Relaxed surfaces of V2O5 (C2/m)

Miller indices refer to the conventional cell with roughly a = 15.3 Å, b = 3.6 Å, c = 10.1 Å, beta = 110.0°. A slab's termination, or an adsorbate's site, needn't be the most stable one. Unless it was free, the lattice is the bulk crystal's, which may come from another functional.

A (201) slab (45 O and 18 V atoms), relaxed in r2SCAN+U:
63
Lattice="3.5724 0 0 -1.7862 14.7429 0 0 0 29.4054" pbc="T T F"
O 0 0.381 6.974
O 0 13.532 8.08
V 1.786 14.089 8.146
O 1.786 5.403 8.306
O 1.786 12.02 8.286
O 0 9.935 8.636
V 0 11.713 8.847
O 1.786 2.639 9.224
O 1.786 8.039 9.405
O 0 0.157 9.706
V 1.786 6.089 9.704
V 0 8.562 9.768
O 0 6.571 9.989
O 0 11.975 10.386
V 1.786 2.87 10.764
O 1.786 4.714 10.925
O 0 9.176 11.196
O 0 2.656 11.272
V 0 0.402 11.475
O 1.786 0.964 11.469
O 1.786 13.712 12.134
O 1.786 6.933 12.249
O 0 4.947 12.978
V 1.786 5.53 12.966
O 1.786 3.254 13.17
O 0 11.338 13.334
O 0 1.174 13.497
V 0 3.035 13.663
O 0 8.545 14.2
O 0 14.001 14.391
O 1.786 5.9 14.703
V 0 12.031 14.722
V 1.786 14.511 14.684
O 1.786 12.541 15.014
O 0 3.254 15.205
V 0 8.764 15.742
O 0 10.625 15.908
O 0 0.461 16.071
O 1.786 8.546 16.236
V 1.786 6.269 16.44
O 0 6.852 16.427
O 1.786 4.866 17.157
O 0 12.83 17.271
O 1.786 10.835 17.936
V 0 11.397 17.93
O 0 9.143 18.133
O 0 2.623 18.21
O 1.786 7.085 18.481
V 1.786 8.929 18.641
O 1.786 14.567 19.019
O 0 5.228 19.416
V 0 3.237 19.638
V 1.786 5.71 19.702
O 0 11.642 19.699
O 1.786 3.76 20.001
O 1.786 9.161 20.182
V 0 0.086 20.559
O 0 1.864 20.769
O 1.786 6.396 21.099
O 0 14.522 21.12
V 0 12.453 21.259
O 1.786 13.01 21.326
O 0 11.418 22.432

A (31-2) slab (60 O and 24 V atoms), relaxed in r2SCAN+U with the first 40 atoms held:
84
Lattice="9.394 0 0 2.3971 10.248 0 0 0 27.5159" pbc="T T F"
O 7.02 8.668 11.433
O 2.476 0.151 11.471
O 0.491 1.595 11.746
V 3.985 2.015 11.848
O 6.109 6.175 11.758
O 8.001 3.625 11.86
O 4.94 3.226 12.074
V 8.602 10.037 12.065
V 7.278 7.054 12.279
O 7.356 1.099 12.398
V 9.831 5.393 12.517
V 8.508 2.409 12.731
O 2.775 9.221 12.721
V 1.333 0.184 12.947
O 9.109 8.822 12.935
O 4.828 0.604 13.05
O 1.606 6.271 13.037
O 2.843 2.047 13.325
O 10.089 3.778 13.362
O 8.341 5.92 13.533
O 6.731 7.626 13.983
O 0.438 1.251 14.191
O 4.982 9.768 14.153
O 7.847 2.694 14.466
O 4.072 7.274 14.479
V 1.947 3.114 14.568
O 5.963 4.724 14.581
V 4.167 0.889 14.785
O 2.903 4.325 14.795
V 5.24 8.153 14.999
O 5.318 2.199 15.118
V 7.794 6.492 15.237
O 7.734 0.072 15.441
V 6.47 3.508 15.451
V 8.69 1.283 15.668
O 7.071 9.921 15.656
O 2.79 1.703 15.77
O 8.962 7.371 15.758
O 0.805 3.147 16.045
O 8.052 4.877 16.083
O 7.64 8.417 6.223
V 8.146 8.61 7.698
O 9.8 9.412 7.762
O 9.923 5.007 8.561
O 8.375 7.061 8.599
O 3.123 4.48 8.732
O 7.016 9.429 8.656
O 0.856 2.521 9.008
O 2.546 0.526 9.078
V 10.584 9.203 9.299
O 10.932 7.457 9.417
V 1.906 3.964 9.572
V 9.606 6.297 9.551
O 2.49 10.215 9.582
O 4.984 8.217 9.877
V 1.394 1.272 10.032
V 5.904 9.463 10.133
O 9.396 9.499 10.41
O 4.824 0.933 10.724
O 2.616 2.685 10.667
O 1.302 5.089 10.84
O 8.745 6.428 11.198
O 6.327 7.118 16.317
O 4.375 8.457 16.676
O 0.664 0.613 16.848
O 7.851 2.365 16.792
O 5.675 4.047 17.106
V 9.167 4.083 17.383
V 1.886 2.026 17.484
O 10.088 5.329 17.638
O 3.188 3.331 17.934
V 3.772 9.581 17.944
V 5.466 7.249 17.965
O 4.14 6.089 18.099
V 4.488 4.343 18.217
O 0.735 2.772 18.438
O 2.425 0.777 18.508
O 2.555 9.066 18.784
O 8.056 4.117 18.86
O 6.697 6.485 18.917
O 5.149 8.539 18.955
O 5.272 4.134 19.754
V 6.926 4.936 19.818
O 7.431 5.129 21.293

A (31-3) slab (75 O and 30 V atoms), relaxed in r2SCAN+U:
105
Lattice="9.394 0 0 0.3593 11.6689 0 0 0 26.3399" pbc="T T F"
O 2.559 4.129 6.194
O 6.685 0.707 6.745
O 0.853 2.215 7.399
V 1.964 3.658 7.572
O 2.594 0.215 7.68
O 5.137 10.643 7.783
V 5.936 0.23 8.047
O 0.444 11.322 8.109
O 7.771 8.97 8.151
V 1.25 0.889 8.434
O 8.764 6.603 8.444
O 1.255 4.931 8.453
O 3.132 2.903 8.66
O 6.116 6.747 8.723
V 8.739 10.146 8.919
O 3.006 9.44 8.989
O 5.169 1.387 9.093
V 3.799 10.777 9.058
V 7.424 7.435 9.228
O 7.411 11.301 9.412
O 8.049 3.852 9.571
V 0.422 5.922 9.748
O 2.307 0.356 10.006
O 0.47 1.868 10.033
V 4.146 2.669 10.101
O 1.513 6.965 10.136
O 9.457 9.455 10.127
O 5.06 3.925 10.19
O 4.997 10.616 10.48
V 8.646 3.042 10.783
O 8.275 6.557 10.778
O 6.804 8.492 10.768
V 6.243 0.435 10.996
O 7.431 1.67 11.014
O 0.638 4.479 11.068
O 4.155 8.211 11.309
O 2.851 2.878 11.393
O 4.818 1.444 11.54
V 1.316 0.912 11.588
V 5.306 9.195 11.65
O 0.681 11.406 11.819
O 5.975 5.726 12.045
O 6.993 11.091 12.143
O 2.811 5.42 12.308
V 7.766 7.586 12.25
O 7.875 3.724 12.433
V 1.897 4.159 12.374
O 0.504 2.286 12.508
O 8.971 8.504 12.587
O 2.642 0.592 12.81
V 6.511 4.726 13.142
O 6.312 8.367 13.137
V 4.126 2.087 13.198
O 5.318 3.407 13.17
O 4.684 10.114 13.203
O 7.995 6.221 13.53
O 0.739 4.527 13.832
O 2.025 9.978 13.752
O 2.762 3.089 13.906
O 7.826 1.393 14.032
V 8.74 2.654 13.966
V 3.23 10.896 14.09
O 4.003 7.391 14.197
O 4.662 1.087 14.295
O 0.921 7.076 14.521
V 5.69 9.287 14.69
O 5.819 5.369 14.8
V 9.321 5.901 14.752
O 7.786 3.935 14.946
O 6.841 10.271 15.031
O 0.605 2.334 15.272
O 3.205 5.143 15.326
V 4.393 6.378 15.344
O 2.362 0.256 15.562
V 1.991 3.771 15.557
O 4.192 9.989 15.572
O 5.999 7.866 15.86
O 5.577 2.888 16.15
V 6.491 4.144 16.239
O 1.539 9.027 16.212
O 9.484 11.517 16.204
O 0.773 4.945 16.307
O 8.33 6.457 16.334
V 0.82 0.891 16.592
O 2.587 2.961 16.769
O 3.585 7.181 16.928
V 3.573 11.047 17.112
O 5.468 5.426 17.247
V 7.197 7.705 17.282
V 2.257 8.336 17.421
O 7.991 9.042 17.351
O 4.521 0.066 17.617
O 7.505 3.91 17.68
O 1.873 0.21 17.896
O 9.382 1.882 17.887
V 9.387 5.924 17.906
O 1.159 7.16 18.231
O 3.225 9.512 18.189
V 4.701 6.583 18.293
O 5.859 7.839 18.557
O 8.043 6.598 18.66
V 8.673 3.155 18.768
O 0.39 4.598 18.941
O 3.952 6.106 19.595
O 8.078 2.684 20.146

A (100) slab (60 O and 24 V atoms), relaxed in r2SCAN+U:
84
Lattice="7.1448 0 0 0 10.1455 0 0 0 29.0121" pbc="T T F"
O 0 9.769 7.205
O 1.889 2.598 8.12
O 5.256 2.598 8.12
O 1.858 5.366 8.74
O 5.287 5.366 8.74
V 0 9.606 8.77
O 3.572 8.049 8.867
O 1.915 0.006 9.071
O 5.23 0.006 9.071
O 0 8.001 9.103
V 3.572 9.528 9.399
V 1.8 1.96 9.533
V 5.345 1.96 9.533
O 0 1.456 9.745
O 3.572 1.57 10.006
V 1.782 5.28 10.287
V 5.363 5.28 10.287
O 1.75 3.475 10.641
O 5.395 3.475 10.641
O 0 5.6 10.722
O 3.572 5.534 10.864
O 1.822 7.153 10.991
O 5.323 7.153 10.991
O 3.572 9.24 11.222
O 0 9.323 11.284
V 0 7.513 11.396
V 3.572 7.35 11.568
O 1.787 1.104 11.902
O 5.358 1.104 11.902
V 0 0.655 12.282
V 3.572 0.763 12.264
O 0 2.693 12.535
O 3.572 2.713 12.56
V 1.766 3.221 12.804
V 5.379 3.221 12.804
O 1.754 4.797 12.864
O 5.39 4.797 12.864
O 0 7.338 12.945
O 3.572 7.293 13.119
O 3.572 0.181 13.709
O 0 0.164 13.762
O 1.774 2.705 14.506
O 5.37 2.705 14.506
O 0 5.246 15.25
O 3.572 5.229 15.303
O 3.572 8.263 15.893
O 1.754 0.613 16.148
O 5.39 0.613 16.148
O 0 8.218 16.067
V 1.766 2.189 16.208
V 5.379 2.189 16.208
O 0 2.717 16.477
O 3.572 2.697 16.452
V 3.572 4.647 16.749
V 0 4.755 16.73
O 1.787 4.306 17.11
O 5.358 4.306 17.11
V 3.572 8.206 17.444
V 0 8.042 17.616
O 0 6.233 17.728
O 3.572 6.315 17.791
O 1.822 8.403 18.021
O 5.323 8.403 18.021
O 3.572 10.022 18.148
O 0 9.956 18.29
O 1.75 1.935 18.371
O 5.395 1.935 18.371
V 1.782 0.13 18.725
V 5.363 0.13 18.725
O 3.572 3.84 19.007
O 0 3.954 19.267
V 1.8 3.45 19.479
V 5.345 3.45 19.479
V 3.572 6.027 19.614
O 1.915 5.404 19.941
O 5.23 5.404 19.941
O 0 7.555 19.909
O 3.572 7.507 20.145
V 0 5.949 20.242
O 1.858 0.043 20.272
O 5.287 0.043 20.272
O 1.889 2.812 20.892
O 5.256 2.812 20.892
O 0 5.787 21.807

A (10-1) slab (45 O and 18 V atoms), relaxed in r2SCAN+U with the first 24 atoms held:
63
Lattice="3.5724 0 0 0 15.2082 0 0 0 28.5312" pbc="T T F"
O 0 13.615 11.61
O 1.786 3.18 12.101
V 1.786 4.736 12.184
O 1.786 7.162 12.275
O 0 5.181 12.499
V 0 7.607 12.59
O 0 9.163 12.673
O 1.786 13.936 13.163
O 0 0.958 13.302
V 0 13.555 13.606
O 0 12.057 14.012
O 1.786 5.034 14.198
O 0 7.083 14.375
V 0 1.384 14.822
O 0 3.159 14.797
V 0 4.934 14.772
O 0 14.443 15.219
O 1.786 1.285 15.396
O 0 9.47 15.582
V 0 7.971 15.988
O 0 5.36 16.292
O 1.786 7.591 16.431
O 0 12.363 16.921
V 0 13.92 17.005
O 0 10.989 5.732
O 0 13.582 7.137
V 0 11.648 7.151
O 1.786 0.44 7.351
O 1.786 11.816 7.655
V 1.786 14.122 7.704
O 0 4.625 8.203
O 1.786 6.903 8.443
V 1.786 4.377 8.739
O 0 10.507 8.689
O 1.786 2.876 9.15
V 1.786 10.601 9.398
O 1.786 13.951 9.377
V 1.786 7.212 10
O 1.786 9.063 10.085
O 1.786 5.218 10.359
O 0 7.252 10.53
O 1.786 11.603 10.616
O 1.786 0.543 11.184
V 1.786 14.206 11.269
O 0 1.171 17.049
O 1.786 14.37 17.284
V 1.786 1.617 17.428
O 1.786 3.176 17.487
O 1.786 10.308 17.846
O 0 7.908 17.948
V 1.786 7.596 18.477
O 1.786 6.142 19.044
O 0 14.204 18.986
O 1.786 1.097 19.163
V 1.786 10.462 19.413
V 1.786 14.062 19.6
O 1.786 12.376 19.719
O 1.786 8.68 19.88
O 0 10.577 19.921
O 1.786 3.313 20.602
V 1.786 1.772 20.855
O 1.786 14.609 21.104
O 0 1.52 21.363

A (11-1) slab (60 O and 24 V atoms), relaxed in r2SCAN+U:
84
Lattice="7.9198 0 0 3.6489 9.8719 0 0 0 27.5431" pbc="T T F"
O 6.967 9.394 6.223
O 2.593 4.865 7.123
O 1.58 1.158 7.217
V 3.057 0.188 7.621
O 8.261 6.052 7.656
O 8.144 3.293 7.941
O 4.303 1.355 7.979
V 9.328 4.709 8.14
O 7.145 0.855 8.415
V 0.691 1.772 8.601
O 7.862 8.705 8.557
O 2.388 3.132 9.036
V 9.418 9.685 9.037
V 7.777 6.927 9.149
O 6.251 6.61 9.218
O 2.062 0.51 9.473
O 4.958 3.539 9.544
V 3.874 2.413 9.566
O 10.206 8.441 9.583
O 9.161 5.556 9.805
O 5.101 0.712 10.338
O 8.407 2.043 10.549
O 8.084 7.295 11.004
V 1.616 0.519 11.285
O 3.41 2.181 11.346
O 7.119 4.316 11.413
O 4.169 9.294 11.441
V 9.284 5.876 11.66
O 2.76 6.517 11.863
O 6.786 9.516 11.912
V 7.726 2.974 11.983
O 6.309 1.907 12.22
O 1.631 4.106 12.164
V 4.947 0.792 12.266
O 5.707 7.092 12.303
V 7.077 7.792 12.503
O 9.195 9.293 12.78
O 1.367 1.55 12.86
V 3.078 3.19 12.9
O 4.214 4.257 12.871
O 8.314 6.392 13.198
O 4.053 1.557 13.648
O 7.759 3.164 13.896
O 7.146 8.201 14.345
V 0.813 1.531 14.643
O 7.597 0.464 14.672
O 2.524 3.171 14.683
O 6.265 5.3 14.764
V 8.383 6.801 15.04
O 9.753 7.501 15.24
O 5.502 2.814 15.323
V 6.864 3.929 15.277
O 2.261 0.615 15.379
V 4.086 1.747 15.56
O 8.674 5.077 15.631
O 4.78 8.076 15.68
V 6.177 8.717 15.883
O 4.692 0.404 16.13
O 3.371 5.298 16.103
O 8.401 2.54 16.197
V 2.275 4.202 16.258
O 7.376 7.298 16.54
O 3.404 2.678 16.994
O 6.71 4.009 17.205
O 6.299 9.037 17.738
O 6.853 1.182 17.999
V 7.937 2.307 17.977
O 5.254 6.152 17.96
O 1.829 4.211 18.071
O 9.21 7.983 18.325
V 7.683 7.666 18.394
O 1.503 1.589 18.507
V 6.042 4.908 18.507
V 3.2 2.949 18.942
O 7.598 5.888 18.986
O 4.666 3.866 19.128
V 2.483 0.012 19.403
O 3.667 1.428 19.602
O 7.508 3.366 19.564
V 8.755 4.533 19.922
O 7.2 8.541 19.887
O 2.312 3.563 20.326
O 4.948 9.728 20.421
O 8.493 5.199 21.32
